Relaxed structures from a DFT study of the ligand transfer O* + Hhfac → O-H* + hfac*, which hands hfac to a top Cu atom (originally bonded to 3 O) on bare CuO(111)

They can include metastable forms and reference structures, such as a clean host or a free molecule. Learned potentials proposed many of the starting structures, and made any amorphous part.

A slab (C5Cu64F6H2O66), relaxed in r2SCAN+rVV10 with the first 32 atoms held:
143
Lattice="11.4928 0 0 -4.6043 12.0532 0 0 0 27.5" pbc="T T F"
O -0.957 4.084 6
O 1.908 4.104 6.036
O 4.789 4.084 6
O 7.654 4.104 6.036
O -3.258 10.11 6.002
O -0.391 10.13 6.024
O 2.489 10.11 6.002
O 5.355 10.13 6.024
Cu 0.477 5.282 6.406
Cu 3.379 5.284 6.414
Cu 6.224 5.282 6.406
Cu 9.125 5.284 6.414
Cu -1.823 11.306 6.404
Cu 1.077 11.31 6.412
Cu 3.924 11.306 6.404
Cu 6.823 11.31 6.412
Cu 1.653 2.388 6.542
Cu 4.533 2.367 6.522
Cu 7.399 2.388 6.542
Cu 10.28 2.367 6.522
Cu -0.644 8.418 6.542
Cu 2.236 8.392 6.523
Cu 5.103 8.418 6.542
Cu 7.982 8.392 6.523
O 1.373 0.529 6.86
O 4.236 0.52 6.859
O 7.12 0.529 6.86
O 9.982 0.52 6.859
O 1.934 6.548 6.859
O 7.68 6.548 6.859
O -0.93 6.558 6.861
O 4.816 6.558 6.861
O 4.576 2.586 8.44
O 10.326 2.578 8.441
O 2.287 8.607 8.441
O 8.034 8.611 8.44
O 1.682 2.563 8.466
O 7.425 2.556 8.467
O -0.612 8.588 8.465
O 5.137 8.584 8.468
Cu 1.401 0.717 8.825
Cu 4.272 0.75 8.814
Cu 7.146 0.707 8.826
Cu 10.019 0.739 8.816
Cu -0.892 6.741 8.824
Cu 4.852 6.744 8.833
Cu 1.982 6.776 8.82
Cu 7.723 6.775 8.813
Cu 0.269 3.787 8.892
Cu 3.117 3.772 8.873
Cu 6.015 3.786 8.892
Cu 8.863 3.763 8.867
Cu -2.024 9.815 8.892
Cu 0.824 9.79 8.874
Cu 3.723 9.803 8.905
Cu 6.572 9.789 8.879
O -1.192 4.943 9.357
O 4.557 4.948 9.367
O 1.702 4.972 9.362
O 7.45 4.967 9.351
O -3.484 10.973 9.363
O -0.589 10.996 9.357
O 2.263 10.959 9.374
O 5.154 10.981 9.374
O 1.45 1.032 10.748
O 7.194 1.023 10.744
O -0.824 7.049 10.745
O 4.3 1.005 10.755
O 10.049 0.996 10.752
O 2.035 7.033 10.766
O 7.765 7.028 10.751
O 4.916 7.058 10.762
Cu -0.013 2.184 11.217
Cu 2.886 2.208 11.242
Cu 5.735 2.183 11.216
Cu 8.633 2.199 11.234
Cu -2.287 8.208 11.212
Cu 1.738 5.226 11.303
Cu 7.484 5.218 11.289
Cu -1.135 5.251 11.279
Cu 4.607 5.257 11.289
Cu 0.616 8.228 11.251
Cu 3.465 8.216 11.27
Cu 6.355 8.229 11.27
Cu -0.55 11.25 11.299
Cu 5.194 11.238 11.311
Cu -3.427 11.288 11.287
Cu 2.321 11.276 11.292
O 10.066 3.406 11.645
O 7.798 9.441 11.637
O 1.422 3.389 11.677
O 4.323 3.411 11.65
O 7.17 3.382 11.669
O -0.849 9.412 11.662
O 2.042 9.433 11.712
O 4.906 9.406 11.776
O -1.116 5.433 13.244
O 7.513 5.439 13.245
O 2.365 11.503 13.241
O 5.254 11.529 13.235
O 1.763 5.448 13.263
O 4.616 5.431 13.259
O -3.389 11.473 13.258
O -0.504 11.471 13.261
Cu 1.483 3.604 13.596
Cu 4.355 3.575 13.577
Cu 7.226 3.604 13.589
Cu 10.113 3.586 13.572
Cu -3.671 9.618 13.558
Cu -0.833 9.631 13.58
Cu 2.026 9.653 13.618
Cu -0.187 0.707 13.719
Cu 2.657 0.686 13.704
Cu 5.556 0.699 13.712
Cu 8.407 0.723 13.689
Cu -2.53 6.704 13.67
Cu 0.316 6.703 13.689
Cu 3.217 6.708 13.711
Cu 6.061 6.692 13.677
Cu 4.952 9.691 13.68
O 7.53 7.885 13.994
O 1.252 1.889 14.128
O 4.121 1.862 14.092
O 6.986 1.897 14.136
O 9.877 1.884 14.113
O -1.105 7.901 14.063
O 1.771 7.879 14.108
O 4.661 7.887 14.142
O 4.743 10.034 15.693
H 3.209 10.402 15.654
O 2.236 10.122 15.751
C 4.672 8.962 16.376
F -0.062 9.185 16.415
C 2.282 8.998 16.473
F 7.034 9.06 16.544
F 6.131 7.08 16.628
C 3.455 8.413 16.838
F 0.77 7.221 16.853
C 5.971 8.374 16.941
C 0.941 8.537 17.003
H 3.452 7.537 17.47
F 5.915 8.444 18.289
F 0.875 8.797 18.325

A slab (C5Cu64F6H2O66), relaxed in r2SCAN+rVV10 with the first 32 atoms held:
143
Lattice="11.4928 0 0 -4.6043 12.0532 0 0 0 27.5" pbc="T T F"
O -0.957 4.084 6
O 1.908 4.104 6.036
O 4.789 4.084 6
O 7.654 4.104 6.036
O -3.258 10.11 6.002
O -0.391 10.13 6.024
O 2.489 10.11 6.002
O 5.355 10.13 6.024
Cu 0.477 5.282 6.406
Cu 3.379 5.284 6.414
Cu 6.224 5.282 6.406
Cu 9.125 5.284 6.414
Cu -1.823 11.306 6.404
Cu 1.077 11.31 6.412
Cu 3.924 11.306 6.404
Cu 6.823 11.31 6.412
Cu 1.653 2.388 6.542
Cu 4.533 2.367 6.522
Cu 7.399 2.388 6.542
Cu 10.28 2.367 6.522
Cu -0.644 8.418 6.542
Cu 2.236 8.392 6.523
Cu 5.103 8.418 6.542
Cu 7.982 8.392 6.523
O 1.373 0.529 6.86
O 4.236 0.52 6.859
O 7.12 0.529 6.86
O 9.982 0.52 6.859
O 1.934 6.548 6.859
O 7.68 6.548 6.859
O -0.93 6.558 6.861
O 4.816 6.558 6.861
O 4.58 2.577 8.441
O 10.323 2.585 8.44
O 2.289 8.609 8.44
O 8.034 8.606 8.441
O 1.68 2.555 8.467
O 7.429 2.562 8.466
O -0.608 8.582 8.468
O 5.136 8.586 8.465
Cu 1.401 0.707 8.826
Cu 4.272 0.738 8.816
Cu 7.148 0.716 8.825
Cu 10.019 0.748 8.814
Cu -0.894 6.743 8.833
Cu 4.855 6.74 8.825
Cu 1.978 6.774 8.814
Cu 7.73 6.775 8.821
Cu 0.269 3.785 8.892
Cu 3.118 3.763 8.867
Cu 6.016 3.786 8.892
Cu 8.864 3.771 8.872
Cu -2.023 9.801 8.905
Cu 0.827 9.788 8.879
Cu 3.724 9.814 8.893
Cu 6.571 9.788 8.876
O -1.188 4.947 9.367
O 4.556 4.943 9.357
O 1.705 4.967 9.351
O 7.449 4.971 9.362
O -3.482 10.958 9.375
O -0.591 10.979 9.374
O 2.263 10.972 9.363
O 5.159 10.995 9.358
O 1.447 1.022 10.746
O 7.195 1.03 10.748
O 4.925 7.048 10.746
O 4.302 0.995 10.752
O 10.046 1.003 10.756
O 2.021 7.027 10.752
O 7.783 7.032 10.767
O -0.829 7.057 10.762
Cu -0.012 2.182 11.217
Cu 2.886 2.198 11.235
Cu 5.733 2.182 11.217
Cu 8.632 2.206 11.242
Cu 3.462 8.207 11.212
Cu 1.739 5.217 11.289
Cu 7.486 5.224 11.302
Cu -1.137 5.256 11.289
Cu 4.612 5.25 11.28
Cu -2.279 8.215 11.27
Cu 0.61 8.228 11.27
Cu 6.364 8.227 11.252
Cu -0.553 11.237 11.311
Cu 5.196 11.249 11.3
Cu -3.426 11.275 11.292
Cu 2.32 11.286 11.287
O 4.319 3.405 11.644
O 2.053 9.44 11.637
O 1.424 3.381 11.669
O 7.168 3.388 11.677
O 10.069 3.41 11.65
O 4.899 9.412 11.664
O 7.791 9.432 11.711
O -0.838 9.405 11.776
O 1.768 5.435 13.246
O 4.632 5.43 13.244
O -3.384 11.5 13.242
O -0.495 11.528 13.235
O -1.126 5.428 13.259
O 7.513 5.442 13.262
O 2.356 11.471 13.258
O 5.241 11.47 13.261
Cu 1.479 3.601 13.589
Cu 4.366 3.583 13.571
Cu 7.229 3.599 13.596
Cu 10.103 3.572 13.577
Cu 2.076 9.615 13.558
Cu 4.915 9.629 13.582
Cu 7.77 9.65 13.617
Cu -0.192 0.698 13.713
Cu 2.659 0.721 13.69
Cu 5.557 0.705 13.72
Cu 8.401 0.683 13.704
Cu -2.527 6.704 13.71
Cu 0.317 6.689 13.678
Cu 3.219 6.702 13.671
Cu 6.065 6.698 13.687
Cu -0.796 9.69 13.682
O 1.786 7.882 13.994
O 1.238 1.894 14.139
O 4.129 1.882 14.114
O 6.997 1.886 14.131
O 9.866 1.86 14.093
O -1.083 7.885 14.143
O 4.644 7.899 14.062
O 7.519 7.875 14.102
O -1.013 10.035 15.693
H -2.555 10.4 15.659
O -3.524 10.113 15.757
C -1.079 8.963 16.376
F 5.678 9.165 16.431
C 8.024 8.987 16.475
F 1.283 9.068 16.538
F 0.385 7.087 16.635
F 6.52 7.196 16.826
C -2.293 8.408 16.838
C 0.223 8.381 16.941
C 6.686 8.51 17.001
H -2.292 7.53 17.468
F 0.168 8.459 18.289
F 6.624 8.743 18.329

A slab (C5Cu64F6H2O66), relaxed in r2SCAN+rVV10 with the first 32 atoms held:
143
Lattice="11.4928 0 0 -4.6043 12.0532 0 0 0 27.5" pbc="T T F"
O -0.957 4.084 6
O 1.908 4.104 6.036
O 4.789 4.084 6
O 7.654 4.104 6.036
O -3.258 10.11 6.002
O -0.391 10.13 6.024
O 2.489 10.11 6.002
O 5.355 10.13 6.024
Cu 0.477 5.282 6.406
Cu 3.379 5.284 6.414
Cu 6.224 5.282 6.406
Cu 9.125 5.284 6.414
Cu -1.823 11.306 6.404
Cu 1.077 11.31 6.412
Cu 3.924 11.306 6.404
Cu 6.823 11.31 6.412
Cu 1.653 2.388 6.542
Cu 4.533 2.367 6.522
Cu 7.399 2.388 6.542
Cu 10.28 2.367 6.522
Cu -0.644 8.418 6.542
Cu 2.236 8.392 6.523
Cu 5.103 8.418 6.542
Cu 7.982 8.392 6.523
O 1.373 0.529 6.86
O 4.236 0.52 6.859
O 7.12 0.529 6.86
O 9.982 0.52 6.859
O 1.934 6.548 6.859
O 7.68 6.548 6.859
O -0.93 6.558 6.861
O 4.816 6.558 6.861
O 4.569 2.586 8.44
O 10.318 2.586 8.439
O 2.287 8.609 8.442
O 8.034 8.607 8.441
O 1.673 2.564 8.467
O 7.419 2.553 8.47
O -0.61 8.589 8.464
O 5.136 8.583 8.467
Cu 1.394 0.716 8.825
Cu 7.14 0.704 8.834
Cu 10.012 0.749 8.811
Cu 4.267 0.751 8.812
Cu -0.892 6.745 8.826
Cu 4.847 6.739 8.832
Cu 1.978 6.778 8.819
Cu 7.722 6.771 8.814
Cu 0.261 3.792 8.891
Cu 3.109 3.771 8.872
Cu 6.008 3.783 8.895
Cu 8.855 3.766 8.87
Cu -2.024 9.814 8.89
Cu 0.826 9.789 8.879
Cu 3.724 9.805 8.906
Cu 6.571 9.791 8.871
O 4.55 4.943 9.371
O -1.199 4.95 9.359
O 1.696 4.974 9.357
O 7.441 4.966 9.357
O -3.484 10.97 9.361
O -0.589 10.997 9.351
O 2.263 10.955 9.392
O 5.157 10.994 9.355
O 1.432 1.027 10.75
O 10.03 1.009 10.749
O -0.82 7.055 10.749
O 4.286 1.008 10.753
O 7.178 1.021 10.757
O 2.025 7.033 10.764
O 4.908 7.048 10.758
O 7.769 7.023 10.754
Cu -0.029 2.188 11.213
Cu 2.869 2.205 11.24
Cu 5.72 2.184 11.224
Cu 8.615 2.207 11.238
Cu -2.287 8.207 11.209
Cu 6.353 8.224 11.239
Cu 1.726 5.225 11.297
Cu 4.599 5.25 11.297
Cu 7.472 5.222 11.298
Cu -1.147 5.262 11.282
Cu 0.624 8.235 11.269
Cu 3.453 8.211 11.26
Cu -3.44 11.279 11.285
Cu -0.559 11.252 11.289
Cu 2.312 11.27 11.313
Cu 5.186 11.253 11.294
O 10.05 3.418 11.636
O 7.792 9.431 11.642
O 1.407 3.389 11.665
O 4.304 3.404 11.664
O 7.153 3.388 11.679
O -0.852 9.413 11.652
O 4.901 9.416 11.668
O 2.054 9.435 11.761
O -0.528 11.472 13.244
O 5.214 11.49 13.248
O -1.145 5.447 13.251
O 1.741 5.429 13.257
O 4.615 5.421 13.268
O 7.495 5.456 13.257
O -3.415 11.458 13.253
O 2.34 11.5 13.262
Cu 1.451 3.59 13.586
Cu 4.337 3.569 13.592
Cu 7.206 3.618 13.597
Cu 10.092 3.593 13.562
Cu -0.861 9.626 13.561
Cu 4.906 9.639 13.579
Cu 7.788 9.606 13.568
Cu -0.218 0.687 13.703
Cu 2.627 0.678 13.699
Cu 5.532 0.707 13.689
Cu 8.38 0.718 13.678
Cu -2.548 6.723 13.71
Cu 0.295 6.701 13.688
Cu 3.198 6.697 13.689
Cu 6.044 6.712 13.688
Cu 2.021 9.64 13.697
O 1.755 7.848 14.032
O 1.215 1.874 14.11
O 4.097 1.852 14.132
O 6.965 1.906 14.14
O 9.853 1.88 14.069
O -1.109 7.92 14.117
O 4.627 7.905 14.066
O 7.509 7.895 14.078
O 1.64 10.199 15.73
F 4.272 10.18 16.017
H -0.018 10.562 15.982
O -0.674 11.241 16.301
C 2.136 11.188 16.32
F 8.844 0.259 16.434
C 4.632 0.206 16.731
F 2.606 1.419 16.718
C 3.629 11.148 16.683
C 5.999 0.248 16.774
H 6.501 1.115 17.178
C 3.78 1.317 17.324
F 4.413 2.491 17.266
F 3.751 10.892 17.994
F 3.554 1.036 18.624
